Relaxed point defects in La3SnO6 (R-3)

Each is one defect in a periodic cell, named by the atoms that it adds and removes. Nearby atoms may have rearranged, and its site needn't be the most stable one. Unless it was free, the lattice is the bulk crystal's, which may come from another functional.

One interstitial Fe atom (FeLa18O36Sn6, charge -2, atomic moments summing to 2.1 μB), relaxed in r2SCAN:
61
Lattice="5.1497 -8.9196 0 -5.1497 -8.9196 0 0 0 -11.4401" pbc="T T T"
O -1.257 -7.831 -10.637
O -1.085 -13.575 -10.458
O 1.941 -12.112 -10.516
O -0.641 -10.483 -10.544
O 3.531 -8.671 -10.272
O 0.689 -1.61 -10.338
O -4.133 -7.673 -10.194
La 1.041 -8.433 -10.145
La -2.427 -5.816 -10.077
La 1.633 -3.983 -9.871
Sn 0.06 -12.01 -9.342
La -2.554 -9.35 -9.278
La 3.59 -10.909 -9.185
O 1.798 -6.381 -9.158
O -0.674 -4.218 -9.228
La -0.841 -15.569 -9.013
O -2.456 -11.59 -8.374
O 1.631 -9.818 -8.383
O 1.253 -14.633 -8.266
Sn 0.116 -6.52 -7.833
Fe -0.09 -4.102 -7.39
O -2.623 -9.105 -6.963
O -1.431 -2.529 -6.966
O -1.152 -15.27 -6.78
La 1.599 -9.852 -6.162
La 0.858 -14.178 -6.081
La -2.635 -11.295 -6.107
O 0.742 -7.525 -6.064
Sn 5.045 -8.859 -5.838
O 0.918 -4.225 -5.828
La -1.584 -7.871 -5.289
La 2.411 -6.029 -5.222
O 1.535 -11.984 -5.078
O -0.644 -10.188 -5.079
O -2.152 -5.622 -5.063
O -1.205 -13.014 -4.988
La -1.236 -3.563 -4.876
O 3.156 -8.625 -4.774
O -4.247 -7.412 -4.762
O 0.653 -1.549 -4.557
Sn -0.082 -11.726 -3.798
O -1.541 -7.852 -3
O 2.102 -6.101 -2.819
O 0.568 -13.354 -2.647
O 1.1 -10.52 -2.593
O -0.63 -3.912 -2.584
O -1.667 -11.495 -2.451
La -3.556 -6.824 -2.507
La 2.724 -8.55 -2.437
La 1.072 -2.228 -2.299
Sn 0.283 -5.655 -1.641
La -1.383 -13.836 -1.378
La 2.41 -12.155 -1.353
O -0.593 -16.193 -1.34
O 4.102 -10.206 -1.315
La -0.969 -9.321 -1.328
O -3.495 -9.083 -1.303
O 1.104 -8.294 -0.956
O -2.705 -5.452 -0.868
O 1.597 -4.13 -0.808
Sn 0.014 -17.799 -0.057

One interstitial Fe atom (FeLa18O36Sn6, charge -4), loosely relaxed in r2SCAN:
61
Lattice="5.1497 -8.9196 0 -5.1497 -8.9196 0 0 0 -11.4401" pbc="T T T"
O -1.457 -3.585 -10.851
O -1.711 -13.585 -10.627
O 0.719 -1.527 -10.554
O -0.982 -9.744 -10.415
O 3.472 -8.491 -10.278
O -4.043 -7.558 -10.247
La 1.199 -3.934 -10.135
La 0.937 -8.163 -9.978
La -2.334 -5.587 -9.98
Sn 0.095 -11.542 -9.463
La 3.531 -10.777 -9.28
La -0.9 -15.25 -9.218
La -2.821 -9.355 -9.016
O -1.021 -7.189 -8.887
O 1.651 -6.157 -8.911
O 1.126 -14.082 -8.583
O 1.39 -9.909 -8.573
O -0.514 -4.327 -8.484
O -3.245 -11.585 -8.316
Fe 0.054 -2.463 -7.65
Sn 0.108 -5.997 -7.497
O -0.846 -15.354 -6.968
O 3.306 -11.254 -6.934
O -2.722 -9.222 -6.644
O 0.674 -7.653 -6.436
O -1.548 -5.754 -6.269
La 1.053 -14.159 -6.211
La 1.466 -10.043 -6.181
La -2.469 -11.724 -6.106
O 1.196 -4.854 -6.11
Sn 0.286 -0.498 -6.125
La 2.699 -6.521 -5.303
La -0.898 -3.65 -5.283
La -1.49 -7.952 -5.187
O -0.616 -10.414 -4.97
O -0.972 -13.285 -4.905
O 1.684 -12.182 -4.864
O 2.467 -8.764 -4.563
O -3.511 -6.77 -4.626
O 1.066 -2.275 -4.518
Sn 0.014 -11.915 -3.669
O 2.559 -6.336 -3.03
O -1.569 -8.046 -2.948
O -0.919 -3.682 -2.909
O -1.705 -11.656 -2.404
O 0.971 -10.556 -2.357
La -3.575 -6.87 -2.405
O 0.645 -13.424 -2.331
La 2.479 -8.534 -2.316
La 0.936 -2.314 -2.287
Sn -0.119 -5.803 -2.188
La -1.593 -13.923 -1.475
La 2.584 -12.194 -1.385
La -1.041 -9.542 -1.367
O -3.541 -9.1 -1.376
O -0.597 -16.161 -1.261
O 4.026 -10.098 -1.345
O 1.155 -4.464 -1.098
O -1.961 -5.753 -1.043
O 0.67 -7.858 -0.846
Sn -0.002 -17.725 -0.086

One interstitial Fe atom (FeLa18O36Sn6, charge -3, atomic moments summing to 1.4 μB), loosely relaxed in r2SCAN:
61
Lattice="5.1497 -8.9196 0 -5.1497 -8.9196 0 0 0 -11.4401" pbc="T T T"
O -0.768 -13.208 -10.569
O 2.019 -11.862 -10.547
O -0.673 -10.129 -10.449
O 3.657 -8.622 -10.284
O 2.271 -6.084 -10.32
O 0.768 -1.476 -10.274
O -4.039 -7.544 -10.237
La 1.207 -8.141 -10.12
La -2.509 -5.517 -9.998
La 1.685 -3.869 -10.008
O -1.086 -7.34 -9.817
O -0.586 -4.117 -9.433
Sn 0.107 -11.736 -9.34
La -0.832 -15.404 -9.17
La 3.685 -10.773 -9.139
La -2.544 -9.191 -9.108
O -2.362 -11.551 -8.411
O 1.911 -9.496 -8.281
O 1.147 -14.45 -8.218
Sn -0.398 -6.867 -7.643
Fe -0.116 -4.399 -7.62
O -1.244 -2.855 -7.064
O -1.276 -15.291 -6.929
O -2.975 -9.259 -6.796
La -2.726 -11.527 -6.17
La 1.463 -9.836 -6.125
La 0.743 -14.334 -6.001
Sn 5.023 -9.037 -5.878
O 0.865 -4.48 -5.934
O 0.565 -7.705 -5.564
La 2.316 -6.224 -5.267
O 1.512 -12.082 -5.153
O -0.79 -10.367 -5.116
La -1.74 -8.075 -5.128
O -1.223 -13.183 -4.971
La -1.259 -3.8 -4.944
O 0.756 -16.506 -4.704
O 3.095 -8.746 -4.744
O -2.372 -5.776 -4.669
O 0.585 -1.76 -4.649
Sn -0.099 -11.849 -3.844
O -1.487 -7.924 -2.853
O 2.084 -6.151 -2.792
O 1.084 -10.559 -2.704
O 0.553 -13.382 -2.606
O -0.648 -3.909 -2.636
O -1.659 -11.556 -2.491
La -3.471 -6.75 -2.486
La 2.733 -8.536 -2.424
La 1.044 -2.197 -2.382
Sn 0.291 -5.622 -1.628
O -0.531 -16.176 -1.358
La 2.44 -12.091 -1.387
La -0.891 -9.522 -1.371
La -1.419 -13.893 -1.324
O 4.162 -10.179 -1.331
O -3.423 -9.096 -1.297
O 1.086 -8.451 -0.916
O 1.564 -4.01 -0.936
O -2.646 -5.362 -0.834
Sn -5.036 -8.827 -0.071

One interstitial Fe atom (FeLa18O36Sn6, charge -1, atomic moments summing to 2.9 μB), relaxed in r2SCAN:
61
Lattice="5.1497 -8.9196 0 -5.1497 -8.9196 0 0 0 -11.4401" pbc="T T T"
O 2.542 -12.19 -10.724
O -1.589 -14.019 -10.65
O -0.871 -9.743 -10.624
O 0.687 -1.619 -10.33
O 3.485 -8.731 -10.181
O -4.14 -7.615 -10.176
La 0.991 -8.318 -10.004
La -2.611 -5.549 -10.009
La 1.637 -3.991 -9.982
Sn -0.073 -11.66 -9.805
La 3.675 -10.969 -9.221
La -2.677 -9.227 -9.182
La -0.964 -15.562 -9.029
O -1.113 -7.279 -8.972
O -0.58 -4.408 -9.005
O 1.662 -6.263 -8.906
O -1.942 -11.581 -8.647
O 1.232 -10.336 -8.623
O 0.783 -14.062 -8.473
Sn -0.039 -5.964 -7.728
O 3.81 -10.679 -6.832
O -3.031 -9.304 -6.842
Fe 0.292 -0.879 -6.713
O -0.906 -15.747 -6.522
O 0.544 -7.524 -6.482
O 1.06 -4.629 -6.535
O -1.636 -5.613 -6.432
La -2.46 -11.622 -6.252
La 0.975 -14.125 -6.188
La 1.541 -9.861 -6.236
La -1.584 -7.975 -5.367
La -0.877 -3.604 -5.294
O -0.615 -10.311 -5.165
La 2.349 -6.19 -5.21
O -1.041 -13.157 -5.098
O 1.723 -12.057 -5.106
Sn -0.304 -17.03 -4.818
O -3.554 -6.913 -4.81
O 2.449 -8.507 -4.702
O 1.071 -2.547 -4.626
Sn 0.007 -11.839 -3.841
O -1.41 -7.738 -3.076
O -0.705 -4.078 -2.905
O 1.915 -6.128 -2.845
O 0.614 -13.416 -2.638
O 1.075 -10.55 -2.6
O -1.615 -11.577 -2.531
La 2.647 -8.551 -2.363
La -3.605 -6.886 -2.401
La 1.064 -2.311 -2.375
Sn 0.157 -5.698 -1.691
La -0.913 -9.43 -1.564
La -1.486 -13.935 -1.48
La 2.543 -12.251 -1.544
O 4.141 -10.228 -1.379
O -3.442 -9.108 -1.292
O -0.645 -16.238 -1.197
O 1.484 -4.074 -0.888
O 1.002 -8.282 -0.806
O -2.667 -5.576 -0.833
Sn -5.146 -8.915 -0.058

One interstitial Fe atom (FeLa18O36Sn6, charge +1, atomic moments summing to 3 μB), loosely relaxed in r2SCAN:
61
Lattice="5.1497 -8.9196 0 -5.1497 -8.9196 0 0 0 -11.4401" pbc="T T T"
O -1.633 -14.022 -10.653
O 2.48 -12.183 -10.726
O -0.843 -9.75 -10.616
O 3.479 -8.716 -10.171
O -4.155 -7.596 -10.175
O 0.649 -1.581 -10.219
La 0.99 -8.304 -9.988
La -2.623 -5.547 -10.003
La 1.597 -3.969 -9.994
Sn -0.069 -11.669 -9.777
La 3.611 -10.984 -9.233
La -2.637 -9.224 -9.239
La -1.001 -15.523 -9.057
O -1.114 -7.275 -8.961
O -0.608 -4.389 -8.973
O 1.651 -6.235 -8.863
O -1.983 -11.579 -8.63
O 1.228 -10.333 -8.585
O 0.745 -14.042 -8.476
Sn -0.058 -5.959 -7.714
O -3.073 -9.332 -6.87
O 3.832 -10.659 -6.801
Fe 0.368 -1.034 -6.607
O -0.887 -15.781 -6.457
O 1.025 -4.617 -6.482
O 0.535 -7.515 -6.432
O -1.672 -5.652 -6.421
La -2.391 -11.675 -6.266
La 0.982 -14.128 -6.201
La 1.533 -9.844 -6.217
La -1.607 -7.982 -5.367
La -0.935 -3.65 -5.286
O -0.608 -10.338 -5.204
La 2.313 -6.197 -5.235
O -1.04 -13.203 -5.083
O 1.726 -12.064 -5.112
Sn -0.273 -17.138 -4.928
O -3.65 -6.943 -4.764
O 0.949 -2.276 -4.833
O 2.565 -8.477 -4.686
Sn 0.02 -11.854 -3.841
O -1.458 -7.812 -3.109
O -0.627 -4.028 -2.963
O 2.038 -6.129 -2.875
O 0.631 -13.43 -2.628
O -1.636 -11.575 -2.59
O 1.086 -10.557 -2.609
La 1.076 -2.257 -2.45
La 2.63 -8.57 -2.313
La -3.547 -6.892 -2.344
Sn 0.224 -5.659 -1.737
La -0.904 -9.453 -1.56
La -1.47 -13.894 -1.469
La 2.575 -12.259 -1.548
O 4.16 -10.244 -1.353
O -0.623 -16.252 -1.279
O -3.431 -9.139 -1.238
O 1.47 -4.018 -0.919
O 0.99 -8.272 -0.796
O -2.534 -5.579 -0.838
Sn -0.002 -17.831 -0.043

One interstitial Fe atom (FeLa18O36Sn6, charge +3, atomic moments summing to 3 μB), loosely relaxed in r2SCAN:
61
Lattice="5.1497 -8.9196 0 -5.1497 -8.9196 0 0 0 -11.4401" pbc="T T T"
O 2.503 -12.34 -10.753
O -0.922 -9.588 -10.774
O -1.456 -13.799 -10.608
O 3.479 -8.698 -10.361
O 0.665 -1.612 -10.361
O -4.114 -7.608 -10.262
La 0.93 -8.349 -9.996
La -2.505 -5.64 -10.004
La 1.482 -4.011 -10.006
Sn -0.189 -12.175 -9.709
La -2.608 -9.319 -9.254
La 3.561 -10.951 -9.245
La -1.009 -15.607 -9.07
O -0.625 -4.443 -8.954
O -1.081 -7.324 -8.912
O 1.687 -6.267 -8.912
O 0.658 -13.936 -8.55
O -2.056 -11.691 -8.606
O 1.554 -10.017 -8.464
Sn -0.017 -5.996 -7.698
O 3.905 -10.723 -6.8
O -3.017 -9.373 -6.834
Fe 0.419 -1.079 -6.591
O -0.802 -15.811 -6.493
O -1.685 -5.705 -6.454
O 1.049 -4.65 -6.482
O 0.568 -7.523 -6.392
La 0.992 -14.166 -6.185
La -2.356 -11.699 -6.201
La 1.594 -9.875 -6.171
La -1.542 -7.972 -5.363
La 2.359 -6.225 -5.27
La -0.92 -3.711 -5.307
O -0.986 -13.247 -4.96
O 1.73 -12.131 -5.004
O -0.603 -10.333 -5.037
Sn -0.226 -17.182 -4.898
O 0.971 -2.34 -4.764
O -3.565 -6.932 -4.662
O 2.636 -8.5 -4.621
Sn 0.051 -11.878 -3.731
O -1.103 -7.387 -3.057
O 1.895 -6.168 -2.957
O -0.632 -4.225 -2.997
O -1.654 -11.662 -2.466
O 1.081 -10.535 -2.457
O 0.682 -13.448 -2.424
La 1.055 -2.417 -2.44
La 2.553 -8.553 -2.299
La -3.496 -6.793 -2.331
Sn 0.035 -5.948 -1.932
La -0.98 -9.417 -1.565
La -1.577 -13.98 -1.508
La 2.69 -12.241 -1.539
O 4.156 -10.255 -1.456
O -0.61 -16.221 -1.358
O -3.442 -9.116 -1.446
O 0.74 -7.669 -0.911
O -1.811 -5.738 -0.893
O 1.185 -4.457 -0.891
Sn -5.121 -8.922 -0.142

One interstitial Zn atom (La18O36Sn6Zn, charge +2), relaxed in r2SCAN:
61
Lattice="5.1497 -8.9196 0 -5.1497 -8.9196 0 0 0 -11.4401" pbc="T T T"
O -0.951 -9.739 -10.623
O -1.221 -13.567 -10.525
O 1.811 -12.213 -10.504
O 3.45 -8.596 -10.271
O 0.555 -1.58 -10.278
O -4.127 -7.631 -10.094
La 1.579 -3.961 -10.086
La 0.877 -8.308 -10
La -2.589 -5.701 -9.933
Sn 0.01 -12.168 -9.36
La 3.414 -10.85 -9.353
La -1.032 -15.53 -9.091
La -2.656 -9.349 -9.057
O -1.059 -7.259 -8.895
O 1.669 -6.18 -8.907
O -0.58 -4.349 -8.91
O 0.808 -14.018 -8.461
O 1.596 -9.832 -8.408
O -3.116 -11.558 -8.158
Sn -0.007 -6.016 -7.635
Zn 0.273 -3.046 -7.547
O 3.782 -11.149 -6.992
O -2.441 -9.214 -6.757
O -0.847 -15.678 -6.73
O 0.919 -4.588 -6.363
O 0.725 -7.471 -6.31
O -1.666 -5.739 -6.338
La 1.738 -9.877 -6.165
La 1 -14.227 -6.137
La -2.442 -11.375 -5.892
Sn -0.03 -17.55 -5.833
La -1.42 -7.926 -5.244
La 2.521 -6.187 -5.246
O -0.985 -13.194 -5.083
O 1.741 -12.143 -5.055
O -0.41 -10.229 -5.017
La -1.02 -3.711 -5.024
O 3.197 -8.519 -4.72
O -3.87 -7.298 -4.735
O 0.81 -2.245 -4.585
Sn 0.091 -11.859 -3.811
O 2.011 -6.258 -2.923
O -1.232 -7.443 -2.842
O -0.799 -4.043 -2.751
O -1.628 -11.605 -2.669
O 0.657 -13.471 -2.61
O 1.131 -10.604 -2.518
La 2.635 -8.612 -2.332
La -3.593 -6.876 -2.339
La 0.959 -2.345 -2.281
Sn 0.035 -6.082 -1.69
La -1.516 -13.885 -1.536
La -0.976 -9.553 -1.466
La 2.493 -12.285 -1.423
O -0.631 -16.248 -1.302
O -3.483 -9.099 -1.317
O 4.051 -10.267 -1.223
O 0.879 -8.209 -0.899
O 1.719 -3.944 -0.866
O -2.535 -5.611 -0.737
Sn 0.01 -17.806 -0.027

One interstitial Zn atom (La18O36Sn6Zn), loosely relaxed in r2SCAN:
61
Lattice="5.1497 -8.9196 0 -5.1497 -8.9196 0 0 0 -11.4401" pbc="T T T"
O 2.412 -12.299 -10.769
O -1.564 -14.052 -10.579
O -0.918 -9.777 -10.568
O 3.465 -8.727 -10.179
O -4.129 -7.612 -10.228
O 0.617 -1.595 -10.199
La 0.975 -8.293 -9.977
La -2.595 -5.612 -9.993
La 1.613 -3.972 -9.946
Sn -0.165 -11.652 -9.684
La 3.513 -11.045 -9.322
La -2.641 -9.199 -9.058
La -0.953 -15.573 -9.021
O -1.067 -7.247 -8.97
O -0.623 -4.42 -8.989
O 1.692 -6.272 -8.832
O 1.194 -10.28 -8.57
O -2.022 -11.574 -8.54
O 0.849 -14.163 -8.421
Sn -0.012 -5.951 -7.694
Zn 0.021 -1.001 -7.092
O 3.564 -10.998 -6.894
O -2.378 -9.235 -6.787
O 1.046 -4.606 -6.481
O -0.796 -15.745 -6.44
O 0.628 -7.506 -6.402
O -1.625 -5.694 -6.386
La 1.035 -14.148 -6.158
La 1.522 -9.909 -6.19
La -2.414 -11.486 -6.14
La -1.427 -7.904 -5.252
La -0.899 -3.675 -5.265
La 2.407 -6.176 -5.246
Sn -0.125 -17.291 -5.119
O -1.017 -13.159 -5.107
O 1.732 -12.119 -4.98
O -0.522 -10.286 -4.977
O 2.764 -8.545 -4.743
O -3.62 -6.992 -4.682
O 0.947 -2.385 -4.697
Sn 0.022 -11.907 -3.771
O 2.15 -6.257 -2.946
O -0.715 -4.195 -2.898
O -1.214 -7.517 -2.838
O -1.641 -11.626 -2.564
O 0.585 -13.512 -2.541
O 1.071 -10.611 -2.519
La 1.032 -2.377 -2.358
La 2.598 -8.592 -2.338
La -3.621 -6.909 -2.301
Sn -0.167 -5.948 -1.691
La 2.556 -12.278 -1.579
La -0.937 -9.543 -1.48
La -1.611 -13.947 -1.427
O -0.639 -16.336 -1.308
O 4.117 -10.297 -1.32
O -3.452 -9.163 -1.305
O -2.346 -5.668 -0.892
O 0.955 -8.382 -0.779
O 1.617 -3.869 -0.761
Sn -0.002 -0.042 -0.024

One interstitial Zn atom (La18O36Sn6Zn, charge -2), loosely relaxed in r2SCAN:
61
Lattice="5.1497 -8.9196 0 -5.1497 -8.9196 0 0 0 -11.4401" pbc="T T T"
O 1.998 -12.282 -10.553
O -1.239 -13.427 -10.525
O -0.691 -10.115 -10.527
O 3.41 -8.651 -10.353
O -4.012 -7.623 -10.333
O 0.604 -1.702 -10.32
La 0.99 -8.305 -9.994
La -2.509 -5.662 -9.994
La 1.511 -3.968 -9.995
Sn -0.091 -11.922 -9.401
La -0.911 -15.56 -9.108
La 3.557 -10.928 -9.13
La -2.671 -9.316 -9.11
O -1.024 -7.317 -8.971
O 1.669 -6.21 -8.972
O -0.635 -4.437 -8.96
O 0.99 -14.37 -8.465
O -2.457 -11.599 -8.518
O 1.592 -9.848 -8.471
Sn 0.004 -5.988 -7.665
Zn -0.029 -0.064 -7.174
O -1.004 -15.491 -6.824
O 3.566 -11.038 -6.839
O -2.535 -9.301 -6.835
O 0.625 -7.536 -6.4
O -1.653 -5.754 -6.4
O 1.045 -4.663 -6.414
La 0.94 -14.3 -6.17
La -2.495 -11.569 -6.177
La 1.574 -9.952 -6.175
La -1.51 -7.993 -5.283
La 2.498 -6.311 -5.284
La -0.971 -3.669 -5.293
O -1.063 -13.222 -5.027
O 1.651 -12.218 -5.017
O -0.587 -10.373 -5.006
O 2.749 -8.672 -4.619
O -3.683 -7.061 -4.624
O 0.949 -2.267 -4.628
Sn 0.01 -0.053 -4.603
Sn 0.006 -11.944 -3.776
O 2.585 -6.35 -2.971
O -0.971 -3.603 -2.977
O -1.55 -7.997 -2.947
O 0.646 -13.508 -2.472
O -1.671 -11.722 -2.473
O 1.028 -10.604 -2.46
La 2.663 -8.575 -2.301
La -3.566 -7.006 -2.301
La 0.909 -2.419 -2.299
Sn -0.026 -6.03 -2.05
La -1.519 -13.963 -1.45
La 2.515 -12.247 -1.453
La -0.995 -9.623 -1.452
O -0.579 -16.255 -1.178
O 4.04 -10.296 -1.185
O -3.43 -9.282 -1.178
O 0.677 -7.825 -0.936
O -1.912 -5.689 -0.941
O 1.263 -4.476 -0.913
Sn 0.005 -0.052 -0.009

One interstitial Zn atom (La18O36Sn6Zn, charge -1, atomic moments summing to 0.5 μB), loosely relaxed in r2SCAN:
61
Lattice="5.1497 -8.9196 0 -5.1497 -8.9196 0 0 0 -11.4401" pbc="T T T"
Sn 0.006 -0.052 -11.427
O 2.04 -12.285 -10.566
O -1.266 -13.467 -10.536
O -0.712 -10.073 -10.532
O 3.441 -8.656 -10.279
O -4.032 -7.641 -10.268
O 0.595 -1.669 -10.242
La 0.996 -8.302 -9.991
La -2.507 -5.671 -9.993
La 1.51 -3.963 -9.99
Sn -0.097 -11.923 -9.423
La 3.527 -10.956 -9.157
La -0.921 -15.511 -9.134
La -2.629 -9.327 -9.127
O -1.017 -7.325 -8.956
O 1.674 -6.199 -8.958
O -0.644 -4.436 -8.945
O 0.971 -14.308 -8.48
O -2.411 -11.609 -8.518
O 1.546 -9.898 -8.484
Sn 0.005 -5.987 -7.655
Zn 5.098 -8.98 -7.075
O 3.632 -10.948 -6.855
O -0.974 -15.58 -6.845
O -2.622 -9.293 -6.848
O 0.63 -7.539 -6.391
O -1.656 -5.755 -6.392
O 1.047 -4.658 -6.405
La 0.95 -14.311 -6.18
La -2.503 -11.573 -6.176
La 1.573 -9.939 -6.179
La -1.522 -8.007 -5.298
La 2.515 -6.314 -5.299
La -0.976 -3.651 -5.312
O -1.053 -13.237 -5.058
O 1.659 -12.21 -5.054
O -0.595 -10.374 -5.037
O 2.805 -8.677 -4.629
O -3.71 -7.098 -4.63
O 0.927 -2.22 -4.638
Sn 0.017 -0.051 -4.567
Sn 0.008 -11.945 -3.802
O -1.541 -7.975 -2.952
O 2.549 -6.357 -2.974
O -0.95 -3.631 -2.984
O 0.649 -13.511 -2.506
O -1.674 -11.724 -2.506
O 1.031 -10.6 -2.496
La 2.646 -8.578 -2.291
La -3.558 -6.992 -2.286
La 0.92 -2.437 -2.29
Sn -0.029 -6.034 -2.034
La -1.521 -13.958 -1.466
La 2.513 -12.251 -1.471
La -0.988 -9.628 -1.464
O -0.583 -16.263 -1.164
O 4.049 -10.295 -1.168
O -3.437 -9.28 -1.164
O 0.699 -7.86 -0.93
O -1.951 -5.69 -0.938
O 1.281 -4.44 -0.906

One interstitial Zn atom (La18O36Sn6Zn, charge +1, atomic moments summing to 0.6 μB), loosely relaxed in r2SCAN:
61
Lattice="5.1497 -8.9196 0 -5.1497 -8.9196 0 0 0 -11.4401" pbc="T T T"
O 2.59 -12.328 -10.699
O -1.05 -9.6 -10.672
O -1.476 -13.794 -10.591
O 0.613 -1.601 -10.262
O 3.448 -8.734 -10.239
O -4.15 -7.617 -10.168
La -2.532 -5.638 -9.99
La 1.485 -3.94 -9.988
La 0.887 -8.438 -9.947
Sn -0.202 -12.146 -9.782
La -1.059 -15.559 -9.18
La 3.545 -11.004 -9.161
La -2.664 -9.304 -9.117
O -1.089 -7.322 -8.868
O 1.657 -6.307 -8.927
O -0.626 -4.491 -8.913
O 0.693 -13.808 -8.582
O -1.942 -11.74 -8.605
O 1.447 -10.103 -8.376
Sn 0.005 -6.034 -7.666
O -0.864 -15.594 -6.757
O 3.586 -11.12 -6.756
O -2.533 -9.368 -6.782
Zn 0.308 -1.553 -6.746
O -1.71 -5.808 -6.372
O 1.036 -4.72 -6.414
La 1.022 -14.108 -6.27
O 0.638 -7.545 -6.286
La -2.278 -11.62 -6.227
La 1.649 -9.909 -6.128
Sn -0.165 -17.223 -5.703
La -1.502 -8.025 -5.298
La 2.441 -6.163 -5.206
La -0.943 -3.827 -5.2
O -0.954 -13.258 -5.051
O -0.481 -10.348 -5.069
O 1.717 -12.226 -4.996
O 0.904 -2.306 -4.887
O 3.175 -8.444 -4.682
O -3.922 -7.152 -4.733
Sn 0.059 -11.905 -3.764
O -1.293 -7.473 -2.928
O 2.103 -6.245 -2.941
O -0.736 -4.078 -2.869
O -1.657 -11.611 -2.635
O 1.103 -10.562 -2.563
O 0.598 -13.459 -2.474
La 1.006 -2.359 -2.428
La 2.591 -8.561 -2.277
La -3.669 -6.868 -2.328
Sn -0.188 -6 -1.711
La -1.642 -13.877 -1.51
La 2.572 -12.24 -1.496
La -0.985 -9.509 -1.485
O 4.126 -10.248 -1.388
O -3.514 -9.125 -1.388
O -0.663 -16.258 -1.256
O -2.351 -5.7 -0.873
O 0.868 -8.241 -0.832
O 1.6 -3.832 -0.81
Sn -0.009 -0.037 -0.044
